Relaxed point defects in Mg3Si2 (P4/mbm)

Each is one defect in a periodic cell, named by the atoms that it adds and removes. Nearby atoms may have rearranged, and its site needn't be the most stable one. Unless it was free, the lattice is the bulk crystal's, which may come from another functional.

One interstitial Cl atom (ClMg48Si32), relaxed in r2SCAN with the lattice free:
81
Lattice="6.9062 6.9062 8.0781 6.9062 -6.9062 8.0781 27.6246 0 16.1561" pbc="T T T"
Mg 2.136 1.141 2.007
Si 4.296 0.8 4.106
Mg 8.067 -2.176 6.007
Mg 5.749 2.197 6.086
Si 7.697 -4.284 7.987
Si 9.52 -0.779 7.987
Si 11.194 0.85 8.042
Si 7.737 2.646 8.088
Cl 10.361 -3.443 10.085
Mg 15 -2.226 10.085
Mg 11.68 -1.121 10.085
Mg 9.144 1.196 10.085
Mg 12.586 2.228 10.085
Si 14.654 -4.276 12.129
Si 16.45 -0.818 12.082
Mg 13.827 0.016 12.087
Si 11.194 0.85 12.129
Si 18.092 0.834 12.082
Si 14.638 2.638 12.082
Mg 10.361 3.463 12.093
Si 12.986 4.28 12.082
Si 13.025 -2.602 12.184
Mg 17.267 3.463 12.172
Mg 16.031 -5.675 14.125
Mg 15.035 -2.207 14.124
Mg 18.503 -1.21 14.125
Mg 16.001 1.169 14.085
Mg 12.594 2.227 14.125
Mg 19.562 2.197 14.085
Mg 21.879 -2.176 14.164
Mg 17.267 3.463 15.706
Si 16.434 -0.829 16.12
Si 18.108 0.8 16.065
Si 21.56 2.63 16.12
Si 19.931 4.304 16.065
Mg 20.733 -6.89 16.161
Si 21.544 -4.268 16.167
Mg 17.267 -3.443 16.155
Si 19.892 -2.626 16.166
Si 23.348 -0.813 16.167
Mg 20.726 -0.002 16.161
Mg 27.614 0.004 16.161
Si 24.991 0.839 16.166
Mg 22.955 -5.661 18.163
Mg 26.392 -4.661 18.163
Mg 21.955 -2.225 18.163
Mg 18.484 -1.175 18.163
Mg 25.391 -1.224 18.163
Mg 22.939 1.238 18.163
Mg 19.589 2.145 18.163
Mg 26.441 2.247 18.163
Si 28.455 -4.26 20.16
Si 26.803 -2.618 20.16
Si 23.348 -0.813 20.16
Si 30.247 -0.829 20.207
Mg 20.726 -0.002 20.165
Mg 27.614 0.004 20.165
Si 24.991 0.839 20.16
Mg 24.173 3.463 20.172
Si 26.787 4.296 20.207
Si 28.416 2.622 20.262
Mg 31.08 3.463 20.62
Mg 29.844 -5.675 22.202
Mg 28.847 -2.207 22.203
Mg 32.316 -1.21 22.202
Mg 25.44 -1.148 22.163
Mg 29.813 1.169 22.242
Mg 26.406 2.227 22.202
Mg 31.08 -3.443 24.233
Si 33.693 -2.61 24.198
Si 30.262 -0.818 24.244
Mg 34.527 0.023 24.239
Si 31.905 0.834 24.245
Mg 31.08 3.463 24.155
Si 33.709 4.288 24.245
Mg 35.664 -2.124 26.241
Mg 32.315 -1.218 26.241
Mg 35.761 4.698 26.241
Mg 34.527 0.023 28.243
Si 37.145 -0.779 28.34
Mg 39.253 -1.148 30.32
